Relaxed structures from a DFT study of Ti at the Σ3 (112)[1-10] symmetric tilt grain boundary in fcc Rh

They can include metastable forms and reference structures, such as a clean host or a free molecule. Learned potentials proposed many of the starting structures, and made any amorphous part.

A periodic cell (Rh127Ti), relaxed in r2SCAN with the first 24 atoms held:
128
Lattice="5.3749 6.5829 0 -5.3749 6.5829 0 0 0 25.2378" pbc="T T T"
Rh 0.672 1.58 0.533
Rh -2.016 8.163 0.533
Rh 0.672 8.163 0.533
Rh 3.359 8.163 0.533
Rh -3.359 6.036 1.347
Rh -0.672 6.036 1.347
Rh 2.016 6.036 1.347
Rh 4.703 6.036 1.347
Rh -2.016 3.812 1.971
Rh 0.672 3.812 1.971
Rh -2.016 10.395 1.971
Rh 0.672 10.395 1.971
Rh -4.703 7.104 23.267
Rh -2.016 7.104 23.267
Rh 0.672 7.104 23.267
Rh 3.359 7.104 23.267
Rh -0.672 2.744 23.891
Rh 2.016 2.744 23.891
Rh -0.672 9.327 23.891
Rh 2.016 9.327 23.891
Rh -2.016 4.871 24.705
Rh 0.672 4.871 24.705
Rh 3.359 4.871 24.705
Rh 0.672 11.454 24.705
Rh -0.672 1.646 2.82
Rh -3.359 8.223 2.814
Rh -0.672 8.231 2.82
Rh 2.014 8.223 2.815
Rh -4.703 6.017 3.649
Rh -2.016 6.021 3.643
Rh 0.672 6.021 3.642
Rh 3.359 6.017 3.649
Rh -0.673 3.833 4.343
Rh 2.003 3.828 4.314
Rh -0.673 10.415 4.343
Rh 2.025 10.412 4.314
Rh 0.675 1.641 5.154
Rh -2.013 8.226 5.151
Rh 0.667 8.227 5.151
Rh 3.355 8.224 5.154
Rh -0.674 6.009 5.942
Rh -3.36 6.036 5.96
Rh 2.013 6.036 5.96
Rh 4.701 6.021 5.962
Rh -2.02 3.828 6.671
Rh 0.675 3.828 6.67
Rh -2.009 10.414 6.684
Rh 0.664 10.414 6.684
Rh -0.673 1.633 7.476
Rh -3.345 8.242 7.465
Rh -0.674 8.234 7.482
Rh 1.998 8.243 7.466
Rh -4.711 6.019 8.297
Rh -2.02 6.03 8.284
Rh 0.676 6.03 8.284
Rh 3.366 6.018 8.296
Rh -0.674 3.84 8.983
Rh 2.015 3.842 8.984
Ti -0.674 10.43 8.998
Rh 2.012 10.425 8.984
Rh 0.671 1.631 9.806
Rh -2.013 8.221 9.797
Rh 0.665 8.22 9.796
Rh 3.356 8.213 9.806
Rh -0.674 6.042 10.636
Rh 2.031 6.027 10.65
Rh -3.379 6.027 10.651
Rh 4.701 6.053 10.653
Rh -2.021 3.819 11.285
Rh 0.675 3.819 11.284
Rh -2.004 10.392 11.278
Rh 0.657 10.391 11.278
Rh -0.674 1.717 12.098
Rh -3.367 8.272 12.083
Rh -0.674 8.275 12.077
Rh 2.02 8.271 12.083
Rh -0.675 5.008 13.15
Rh -3.357 5.016 13.156
Rh 2.008 5.017 13.156
Rh -0.675 11.589 13.152
Rh -4.708 7.13 13.973
Rh -2.018 7.13 13.969
Rh 0.671 7.131 13.969
Rh 3.361 7.13 13.973
Rh -0.674 2.775 14.592
Rh 2.014 2.774 14.589
Rh -0.674 9.352 14.585
Rh 2.013 9.356 14.59
Rh -2.017 4.941 15.435
Rh 0.67 4.941 15.435
Rh 3.357 4.938 15.434
Rh 0.671 11.52 15.434
Rh -3.361 7.147 16.265
Rh -0.673 7.146 16.265
Rh 2.014 7.147 16.265
Rh 4.701 7.146 16.266
Rh -2.017 2.752 16.955
Rh 0.67 2.752 16.955
Rh -2.017 9.333 16.954
Rh 0.67 9.333 16.954
Rh -3.361 4.938 17.768
Rh -0.673 4.939 17.77
Rh 2.014 4.938 17.768
Rh -0.673 11.521 17.768
Rh -4.704 7.128 18.574
Rh -2.017 7.128 18.574
Rh 0.671 7.128 18.574
Rh 3.359 7.128 18.574
Rh -0.673 2.749 19.284
Rh 2.014 2.748 19.285
Rh -0.673 9.331 19.284
Rh 2.014 9.331 19.285
Rh -2.016 4.938 20.089
Rh 0.672 4.938 20.09
Rh 3.359 4.938 20.089
Rh 0.671 11.521 20.089
Rh -3.36 7.126 20.903
Rh -0.673 7.125 20.904
Rh 2.015 7.126 20.904
Rh 4.702 7.125 20.902
Rh -2.016 2.73 21.594
Rh 0.671 2.73 21.594
Rh -2.016 9.313 21.594
Rh 0.671 9.313 21.594
Rh -3.359 4.937 22.423
Rh -0.672 4.936 22.423
Rh 2.015 4.937 22.423
Rh -0.672 11.519 22.422

A periodic cell (Rh127Ti), relaxed in r2SCAN with the first 24 atoms held:
128
Lattice="5.3749 6.5829 0 -5.3749 6.5829 0 0 0 25.2378" pbc="T T T"
Rh 0.672 1.58 0.533
Rh -2.016 8.163 0.533
Rh 0.672 8.163 0.533
Rh 3.359 8.163 0.533
Rh -3.359 6.036 1.347
Rh -0.672 6.036 1.347
Rh 2.016 6.036 1.347
Rh 4.703 6.036 1.347
Rh -2.016 3.812 1.971
Rh 0.672 3.812 1.971
Rh -2.016 10.395 1.971
Rh 0.672 10.395 1.971
Rh -4.703 7.104 23.267
Rh -2.016 7.104 23.267
Rh 0.672 7.104 23.267
Rh 3.359 7.104 23.267
Rh -0.672 2.744 23.891
Rh 2.016 2.744 23.891
Rh -0.672 9.327 23.891
Rh 2.016 9.327 23.891
Rh -2.016 4.871 24.705
Rh 0.672 4.871 24.705
Rh 3.359 4.871 24.705
Rh 0.672 11.454 24.705
Rh -0.672 1.642 2.815
Rh -3.359 8.226 2.816
Rh -0.672 8.226 2.815
Rh 2.015 8.225 2.816
Rh -4.706 6.017 3.642
Rh -2.016 6.019 3.641
Rh 0.674 6.017 3.643
Rh 3.359 6.015 3.643
Rh -0.673 3.829 4.337
Rh 2.017 3.828 4.336
Rh -0.675 10.41 4.336
Rh 2.014 10.412 4.337
Rh 0.672 1.638 5.147
Rh 0.67 8.221 5.147
Rh -2.016 8.227 5.155
Rh 3.359 8.223 5.151
Rh -3.362 6.033 5.949
Rh -0.672 6.034 5.949
Rh 2.014 6.028 5.956
Rh 4.701 6.028 5.956
Rh 0.663 3.828 6.648
Rh 0.68 10.411 6.648
Rh -2.016 3.829 6.673
Rh -2.015 10.413 6.684
Rh -0.671 1.633 7.47
Rh -3.359 8.222 7.468
Rh -0.675 8.222 7.468
Rh 2.011 8.216 7.47
Rh -4.706 6.027 8.287
Rh -2.016 6.004 8.268
Rh 0.674 6.027 8.288
Rh 3.359 6.016 8.294
Rh -0.669 3.836 8.977
Rh 2.024 3.841 9.023
Rh -0.684 10.424 9.023
Rh 2.008 10.419 8.978
Rh 0.684 1.65 9.797
Rh -2.017 8.22 9.796
Rh 0.657 8.232 9.797
Rh 3.357 8.213 9.808
Rh -3.359 6.04 10.63
Rh -0.675 6.04 10.63
Rh 2.022 6.044 10.647
Rh 4.695 6.044 10.646
Rh -2.017 3.824 11.284
Rh 0.659 3.816 11.29
Ti -2.017 10.367 11.338
Rh 0.681 10.399 11.291
Rh -0.678 1.695 12.088
Rh -3.376 8.267 12.063
Rh -0.661 8.267 12.062
Rh 2.017 8.278 12.089
Rh 2.034 5.019 13.143
Rh -0.695 11.602 13.143
Rh -3.371 5.015 13.151
Rh -0.665 5.015 13.151
Rh -4.697 7.147 13.985
Rh -2.017 7.138 13.957
Rh 0.663 7.147 13.985
Rh 3.358 7.13 13.971
Rh -0.674 2.783 14.588
Rh 2.018 2.778 14.581
Rh -0.678 9.361 14.581
Rh 2.013 9.366 14.588
Rh -2.017 4.946 15.428
Rh 0.665 4.946 15.442
Rh 3.357 4.939 15.427
Rh 0.676 11.529 15.441
Rh -3.357 7.153 16.269
Rh -0.677 7.153 16.269
Rh 2.012 7.15 16.267
Rh 4.704 7.15 16.267
Rh -2.017 2.756 16.951
Rh 0.672 2.755 16.952
Rh -2.017 9.341 16.952
Rh 0.669 9.338 16.952
Rh -3.361 4.942 17.767
Rh -0.673 4.942 17.767
Rh 2.014 4.941 17.77
Rh -0.674 11.524 17.769
Rh -4.704 7.131 18.576
Rh -2.016 7.133 18.578
Rh 0.672 7.131 18.576
Rh 3.359 7.131 18.571
Rh -0.674 2.751 19.284
Rh 2.014 2.751 19.284
Rh -0.673 9.334 19.284
Rh 2.014 9.334 19.284
Rh -2.016 4.94 20.084
Rh 0.671 4.94 20.09
Rh 3.359 4.942 20.089
Rh 0.672 11.523 20.09
Rh -3.36 7.127 20.904
Rh -0.673 7.128 20.904
Rh 2.015 7.127 20.903
Rh 4.703 7.127 20.903
Rh -2.016 2.732 21.593
Rh 0.671 2.732 21.594
Rh -2.016 9.315 21.594
Rh 0.672 9.315 21.594
Rh -3.36 4.937 22.422
Rh -0.671 4.938 22.422
Rh 2.015 4.937 22.423
Rh -0.672 11.52 22.423

A periodic cell (Rh127Ti), relaxed in r2SCAN with the first 24 atoms held:
128
Lattice="5.3749 6.5829 0 -5.3749 6.5829 0 0 0 25.2378" pbc="T T T"
Rh 0.672 1.58 0.533
Rh -2.016 8.163 0.533
Rh 0.672 8.163 0.533
Rh 3.359 8.163 0.533
Rh -3.359 6.036 1.347
Rh -0.672 6.036 1.347
Rh 2.016 6.036 1.347
Rh 4.703 6.036 1.347
Rh -2.016 3.812 1.971
Rh 0.672 3.812 1.971
Rh -2.016 10.395 1.971
Rh 0.672 10.395 1.971
Rh -4.703 7.104 23.267
Rh -2.016 7.104 23.267
Rh 0.672 7.104 23.267
Rh 3.359 7.104 23.267
Rh -0.672 2.744 23.891
Rh 2.016 2.744 23.891
Rh -0.672 9.327 23.891
Rh 2.016 9.327 23.891
Rh -2.016 4.871 24.705
Rh 0.672 4.871 24.705
Rh 3.359 4.871 24.705
Rh 0.672 11.454 24.705
Rh -0.672 1.648 2.814
Rh -3.361 8.233 2.814
Rh -0.672 8.232 2.812
Rh 2.017 8.233 2.814
Rh -4.706 6.03 3.641
Rh -2.017 6.03 3.643
Rh 0.672 6.03 3.643
Rh 3.362 6.03 3.641
Rh -0.673 3.84 4.335
Rh 2.015 3.841 4.331
Rh -0.673 10.428 4.335
Rh 2.013 10.424 4.332
Rh -2.016 8.243 5.146
Rh 0.671 8.243 5.146
Rh 0.671 1.656 5.152
Rh 3.359 8.239 5.152
Rh -3.351 6.053 5.932
Rh 2.004 6.053 5.931
Rh -0.673 6.056 5.954
Rh 4.702 6.054 5.96
Rh -2.019 3.851 6.661
Rh 0.676 3.851 6.661
Rh -2.012 10.437 6.659
Rh 0.668 10.437 6.659
Rh -0.673 1.656 7.48
Rh -3.361 8.246 7.474
Rh -0.673 8.235 7.468
Rh 2.016 8.245 7.475
Rh -4.72 6.067 8.302
Rh -2.021 6.066 8.277
Rh 0.677 6.066 8.277
Rh 3.376 6.066 8.302
Rh -0.674 3.882 8.964
Rh 2.032 3.897 8.958
Rh -0.673 10.469 8.975
Rh 1.996 10.48 8.958
Rh 0.665 1.664 9.809
Rh 3.364 8.246 9.81
Rh -2.021 8.251 9.805
Rh 0.675 8.251 9.804
Rh -3.383 6.074 10.635
Rh 2.036 6.074 10.636
Rh -0.673 6.091 10.658
Ti 4.701 6.161 10.797
Rh -2.029 3.869 11.243
Rh 0.681 3.869 11.242
Rh -2.018 10.44 11.247
Rh 0.67 10.439 11.247
Rh -0.673 1.806 12.116
Rh -3.376 8.305 12.094
Rh -0.674 8.321 12.085
Rh 2.028 8.305 12.093
Rh -3.371 4.963 13.156
Rh -0.675 4.963 13.153
Rh 2.021 4.962 13.156
Rh -0.675 11.507 13.184
Rh -4.709 7.085 13.934
Rh -2.016 7.096 13.946
Rh 0.669 7.096 13.946
Rh 3.362 7.085 13.933
Rh -0.674 2.733 14.622
Rh 2.013 2.732 14.603
Rh -0.674 9.292 14.628
Rh 2.013 9.315 14.602
Rh -2.02 4.906 15.434
Rh 0.672 4.906 15.434
Rh 3.356 4.901 15.446
Rh 0.671 11.484 15.446
Rh 4.702 7.114 16.244
Rh -3.362 7.114 16.253
Rh -0.674 7.109 16.256
Rh 2.015 7.114 16.253
Rh -2.018 2.721 16.963
Rh 0.671 2.721 16.963
Rh -2.018 9.301 16.966
Rh 0.671 9.302 16.967
Rh -3.359 4.914 17.773
Rh -0.674 4.914 17.769
Rh 2.012 4.914 17.773
Rh -0.673 11.496 17.773
Rh -4.704 7.106 18.566
Rh -2.017 7.106 18.568
Rh 0.672 7.106 18.568
Rh 3.359 7.106 18.566
Rh -0.673 2.728 19.289
Rh 2.013 2.728 19.29
Rh -0.673 9.31 19.291
Rh 2.015 9.311 19.29
Rh -2.016 4.923 20.09
Rh 0.671 4.923 20.089
Rh 3.358 4.923 20.09
Rh 0.671 11.506 20.091
Rh -3.36 7.113 20.9
Rh -0.672 7.114 20.899
Rh 2.015 7.113 20.9
Rh 4.702 7.113 20.9
Rh -2.016 2.719 21.597
Rh 0.671 2.719 21.597
Rh -2.016 9.302 21.597
Rh 0.671 9.302 21.597
Rh -3.359 4.931 22.423
Rh -0.672 4.932 22.423
Rh 2.015 4.93 22.423
Rh -0.672 11.515 22.423

A periodic cell (Rh127Ti), relaxed in r2SCAN with the first 24 atoms held:
128
Lattice="5.3749 6.5829 0 -5.3749 6.5829 0 0 0 25.2378" pbc="T T T"
Rh 0.672 1.58 0.533
Rh -2.016 8.163 0.533
Rh 0.672 8.163 0.533
Rh 3.359 8.163 0.533
Rh -3.359 6.036 1.347
Rh -0.672 6.036 1.347
Rh 2.016 6.036 1.347
Rh 4.703 6.036 1.347
Rh -2.016 3.812 1.971
Rh 0.672 3.812 1.971
Rh -2.016 10.395 1.971
Rh 0.672 10.395 1.971
Rh -4.703 7.104 23.267
Rh -2.016 7.104 23.267
Rh 0.672 7.104 23.267
Rh 3.359 7.104 23.267
Rh -0.672 2.744 23.891
Rh 2.016 2.744 23.891
Rh -0.672 9.327 23.891
Rh 2.016 9.327 23.891
Rh -2.016 4.871 24.705
Rh 0.672 4.871 24.705
Rh 3.359 4.871 24.705
Rh 0.672 11.454 24.705
Rh -0.672 1.644 2.82
Rh -3.36 8.226 2.814
Rh -0.672 8.227 2.813
Rh 2.016 8.226 2.814
Rh -4.704 6.02 3.645
Rh -2.015 6.02 3.644
Rh 0.671 6.02 3.644
Rh 3.36 6.02 3.645
Rh -0.673 3.833 4.333
Rh 2.016 3.832 4.332
Rh -0.673 10.413 4.333
Rh 2.013 10.415 4.332
Rh 0.673 1.643 5.148
Rh -2.014 8.228 5.146
Rh 0.669 8.228 5.146
Rh 3.357 8.226 5.147
Rh -3.36 6.033 5.954
Rh -0.674 6.039 5.956
Rh 2.013 6.033 5.954
Rh 4.702 6.035 5.96
Rh -2.016 3.834 6.657
Rh 0.672 3.834 6.657
Rh -2.015 10.413 6.669
Rh 0.671 10.413 6.669
Rh -0.674 1.642 7.467
Rh -3.371 8.225 7.45
Rh -0.673 8.225 7.471
Rh 2.023 8.225 7.451
Rh -4.697 6.038 8.29
Rh -2.01 6.04 8.288
Rh 0.666 6.04 8.288
Rh 3.353 6.038 8.29
Rh -0.673 3.827 8.957
Rh 2.012 3.849 8.973
Rh -0.673 10.424 8.984
Rh 2.016 10.431 8.972
Rh 0.675 1.648 9.803
Rh -2.013 8.222 9.82
Rh 0.666 8.222 9.819
Rh 3.353 8.231 9.803
Rh -0.673 6.07 10.645
Rh 4.702 6.06 10.648
Rh -3.343 6.089 10.652
Rh 1.996 6.088 10.652
Rh -2.017 3.842 11.263
Rh 0.67 3.841 11.264
Rh -2.005 10.41 11.269
Rh 0.659 10.411 11.267
Rh -0.674 1.714 12.089
Rh -3.37 8.304 12.088
Ti -0.674 8.302 12.135
Rh 2.021 8.306 12.088
Rh -0.675 5.012 13.144
Rh -3.367 4.994 13.151
Rh 2.017 4.994 13.15
Rh -0.675 11.569 13.159
Rh -2.026 7.128 13.943
Rh 0.679 7.127 13.943
Rh -4.7 7.12 13.963
Rh 3.353 7.12 13.963
Rh -0.674 2.765 14.585
Rh 2.014 2.766 14.591
Rh 2.013 9.348 14.59
Rh -0.674 9.36 14.631
Rh -2.013 4.933 15.434
Rh 0.665 4.933 15.435
Rh 3.354 4.931 15.441
Rh 0.673 11.514 15.441
Rh -0.674 7.146 16.247
Rh -3.364 7.142 16.276
Rh 2.017 7.142 16.276
Rh 4.701 7.138 16.259
Rh -2.016 2.746 16.952
Rh 0.668 2.745 16.953
Rh -2.024 9.322 16.97
Rh 0.677 9.322 16.971
Rh -3.358 4.933 17.771
Rh -0.674 4.936 17.767
Rh 2.011 4.932 17.771
Rh -0.674 11.515 17.771
Rh -4.704 7.126 18.57
Rh -2.014 7.124 18.575
Rh 0.669 7.124 18.575
Rh 3.358 7.125 18.57
Rh -0.674 2.745 19.286
Rh 2.012 2.745 19.29
Rh -0.674 9.327 19.291
Rh 2.016 9.328 19.29
Rh -2.016 4.935 20.09
Rh 0.67 4.935 20.09
Rh 3.358 4.936 20.09
Rh 0.671 11.519 20.09
Rh -3.361 7.122 20.903
Rh -0.672 7.123 20.905
Rh 2.015 7.122 20.903
Rh 4.702 7.124 20.896
Rh -2.015 2.727 21.596
Rh 0.671 2.728 21.596
Rh -2.017 9.312 21.596
Rh 0.672 9.311 21.596
Rh -3.36 4.935 22.423
Rh -0.672 4.936 22.423
Rh 2.016 4.936 22.423
Rh -0.672 11.52 22.422

A periodic cell (Rh127Ti), relaxed in r2SCAN with the first 24 atoms held:
128
Lattice="5.3749 6.5829 0 -5.3749 6.5829 0 0 0 25.2378" pbc="T T T"
Rh 0.672 1.58 0.533
Rh -2.016 8.163 0.533
Rh 0.672 8.163 0.533
Rh 3.359 8.163 0.533
Rh -3.359 6.036 1.347
Rh -0.672 6.036 1.347
Rh 2.016 6.036 1.347
Rh 4.703 6.036 1.347
Rh -2.016 3.812 1.971
Rh 0.672 3.812 1.971
Rh -2.016 10.395 1.971
Rh 0.672 10.395 1.971
Rh -4.703 7.104 23.267
Rh -2.016 7.104 23.267
Rh 0.672 7.104 23.267
Rh 3.359 7.104 23.267
Rh -0.672 2.744 23.891
Rh 2.016 2.744 23.891
Rh -0.672 9.327 23.891
Rh 2.016 9.327 23.891
Rh -2.016 4.871 24.705
Rh 0.672 4.871 24.705
Rh 3.359 4.871 24.705
Rh 0.672 11.454 24.705
Rh -0.672 1.645 2.814
Rh -3.359 8.229 2.813
Rh -0.673 8.229 2.813
Rh 2.015 8.227 2.814
Rh -4.702 6.02 3.644
Rh -2.016 6.026 3.648
Rh 0.67 6.021 3.644
Rh 3.359 6.024 3.649
Rh -0.674 3.837 4.331
Rh 2.015 3.833 4.339
Rh -0.673 10.417 4.339
Rh 2.016 10.42 4.331
Rh 0.663 1.649 5.13
Rh 0.679 8.232 5.13
Rh -2.016 8.231 5.152
Rh 3.358 8.23 5.15
Rh -3.357 6.043 5.956
Rh -0.677 6.043 5.956
Rh 2.009 6.041 5.96
Rh 4.706 6.041 5.961
Rh -2.015 3.818 6.658
Rh 0.67 3.84 6.665
Rh -2.016 10.412 6.675
Rh 0.675 10.423 6.664
Rh -0.67 1.649 7.471
Rh -3.355 8.231 7.485
Rh -0.679 8.231 7.485
Rh 2.01 8.232 7.472
Rh 3.359 6.046 8.296
Rh -4.685 6.066 8.283
Rh -2.016 6.063 8.313
Rh 0.653 6.066 8.283
Rh 2.018 3.847 8.974
Rh -0.672 3.86 8.972
Rh -0.677 10.429 8.975
Rh 2.013 10.442 8.972
Rh 0.684 1.65 9.81
Ti -2.017 8.229 9.834
Rh 0.657 8.234 9.81
Rh 3.358 8.235 9.809
Rh -3.361 6.073 10.648
Rh -0.673 6.073 10.646
Rh 2.009 6.072 10.651
Rh 4.707 6.073 10.652
Rh -2.017 10.436 11.245
Rh -2.017 3.84 11.259
Rh 0.685 3.825 11.271
Rh 0.655 10.408 11.27
Rh -0.672 1.719 12.093
Rh -3.364 8.332 12.092
Rh -0.67 8.331 12.092
Rh 2.013 8.302 12.093
Rh -3.361 4.987 13.148
Rh -0.675 4.988 13.148
Rh 2.014 4.982 13.158
Rh -0.676 11.566 13.158
Rh -2.017 7.121 13.943
Rh -4.706 7.11 13.963
Rh 0.672 7.11 13.963
Rh 3.358 7.11 13.957
Rh -0.673 2.756 14.595
Rh 2.014 2.758 14.612
Rh -0.674 9.34 14.613
Rh 2.013 9.338 14.595
Rh -2.018 4.928 15.432
Rh 0.666 4.923 15.438
Rh 3.357 4.926 15.439
Rh 0.673 11.505 15.438
Rh -3.36 7.134 16.256
Rh -0.675 7.134 16.257
Rh 2.013 7.132 16.258
Rh 4.702 7.133 16.258
Rh -2.017 2.739 16.956
Rh 0.669 2.739 16.959
Rh -2.017 9.321 16.965
Rh 0.672 9.321 16.959
Rh -3.361 4.929 17.768
Rh -0.674 4.929 17.768
Rh 2.013 4.929 17.771
Rh -0.673 11.511 17.77
Rh -4.704 7.12 18.57
Rh -2.016 7.119 18.571
Rh 0.671 7.12 18.57
Rh 3.359 7.12 18.57
Rh -0.674 2.74 19.287
Rh 2.014 2.739 19.287
Rh -0.673 9.323 19.287
Rh 2.015 9.323 19.287
Rh -2.016 4.932 20.088
Rh 0.671 4.932 20.089
Rh 3.359 4.933 20.089
Rh 0.672 11.515 20.089
Rh -3.36 7.121 20.902
Rh -0.672 7.121 20.902
Rh 2.014 7.121 20.901
Rh 4.703 7.121 20.9
Rh -2.016 2.726 21.595
Rh 0.67 2.726 21.596
Rh -2.016 9.309 21.595
Rh 0.672 9.309 21.595
Rh -3.36 4.935 22.422
Rh -0.672 4.935 22.423
Rh 2.016 4.935 22.422
Rh -0.672 11.518 22.423

A slab (Rh127Ti), relaxed in r2SCAN with the first 24 atoms held:
128
Lattice="5.3749 6.5829 0 -5.3749 6.5829 0 0 0 36.99" pbc="T T F"
Rh -4.706 7.118 16.522
Rh -2.018 7.118 16.522
Rh 0.669 7.118 16.522
Rh 3.356 7.118 16.522
Rh -0.675 2.756 17.149
Rh 2.013 2.756 17.149
Rh -0.675 9.339 17.149
Rh 2.013 9.339 17.149
Rh -2.019 4.884 17.958
Rh 0.669 4.884 17.958
Rh 3.357 4.884 17.958
Rh 0.669 11.467 17.958
Rh 0.669 1.593 19.028
Rh -2.018 8.175 19.028
Rh 0.669 8.175 19.028
Rh 3.356 8.175 19.028
Rh -3.362 6.047 19.837
Rh -0.675 6.047 19.837
Rh 2.013 6.048 19.837
Rh 4.7 6.047 19.837
Rh -2.019 3.826 20.464
Rh 0.669 3.826 20.464
Rh -2.018 10.409 20.464
Rh 0.669 10.409 20.464
Rh -3.363 5.004 6.499
Rh -0.675 5.004 6.499
Rh 2.012 5.004 6.499
Rh -0.675 11.586 6.499
Rh -4.708 7.145 7.217
Rh -2.02 7.145 7.217
Rh 0.667 7.145 7.217
Rh 3.355 7.145 7.217
Rh -0.676 2.736 7.862
Rh 2.012 2.736 7.862
Rh -0.676 9.319 7.862
Rh 2.012 9.319 7.862
Rh -2.019 4.941 8.715
Rh 0.668 4.941 8.715
Rh 3.356 4.941 8.715
Rh 0.668 11.524 8.715
Rh -3.363 7.164 9.51
Rh -0.676 7.164 9.51
Rh 2.011 7.164 9.51
Rh 4.699 7.164 9.51
Rh -2.018 2.762 10.221
Rh 0.669 2.762 10.221
Rh -2.019 9.345 10.222
Rh 0.669 9.345 10.221
Rh -3.362 4.943 11.013
Rh -0.674 4.943 11.013
Rh 2.013 4.943 11.013
Rh -0.674 11.526 11.013
Rh -4.706 7.135 11.809
Rh -2.018 7.135 11.809
Rh 0.669 7.135 11.809
Rh 3.357 7.135 11.809
Rh -0.674 2.758 12.544
Rh 2.013 2.758 12.544
Rh -0.674 9.341 12.544
Rh 2.013 9.341 12.544
Rh -2.019 4.954 13.349
Rh 0.669 4.954 13.349
Rh 3.356 4.954 13.349
Rh 0.669 11.536 13.349
Rh -3.362 7.141 14.149
Rh -0.675 7.14 14.149
Rh 2.013 7.141 14.149
Rh 4.7 7.14 14.149
Rh -2.018 2.742 14.849
Rh 0.669 2.742 14.849
Rh -2.018 9.325 14.849
Rh 0.669 9.325 14.849
Rh -3.362 4.951 15.679
Rh -0.675 4.951 15.68
Rh 2.013 4.951 15.679
Rh -0.675 11.534 15.678
Rh -0.675 1.66 21.312
Rh -3.362 8.238 21.306
Rh -0.675 8.246 21.312
Rh 2.012 8.238 21.306
Rh -4.706 6.031 22.141
Rh -2.019 6.035 22.137
Rh 0.669 6.035 22.136
Rh 3.356 6.031 22.142
Rh -0.675 3.85 22.844
Rh 2 3.847 22.813
Rh -0.675 10.432 22.844
Rh 2.024 10.43 22.813
Rh 0.672 1.659 23.643
Rh -2.016 8.245 23.638
Rh 0.665 8.245 23.639
Rh 3.352 8.242 23.643
Rh -0.674 6.028 24.437
Rh -3.362 6.049 24.451
Rh 2.013 6.05 24.451
Rh 4.7 6.035 24.456
Rh -2.023 3.844 25.184
Rh 0.673 3.844 25.183
Rh -2.013 10.426 25.186
Rh 0.663 10.426 25.186
Rh -0.675 1.648 25.977
Rh -0.675 8.249 25.977
Rh -3.346 8.257 25.967
Rh 1.996 8.257 25.967
Rh -4.718 6.036 26.78
Rh 3.368 6.036 26.78
Rh -2.022 6.054 26.768
Rh 0.672 6.054 26.768
Rh -0.676 3.869 27.476
Rh 2.024 3.873 27.485
Ti -0.676 10.432 27.547
Rh 1.998 10.457 27.485
Rh 0.669 1.646 28.27
Rh -2.02 8.241 28.265
Rh 0.667 8.241 28.267
Rh 3.354 8.228 28.27
Rh -3.387 6.005 29.135
Rh -0.675 6.015 29.108
Rh 2.036 6.005 29.135
Rh 4.699 6.027 29.131
Rh -2.016 3.845 29.769
Rh 0.663 3.845 29.768
Rh -2.006 10.429 29.769
Rh 0.653 10.429 29.77
Rh -0.675 1.749 30.498
Rh -3.369 8.268 30.486
Rh -0.676 8.284 30.485
Rh 2.019 8.268 30.486
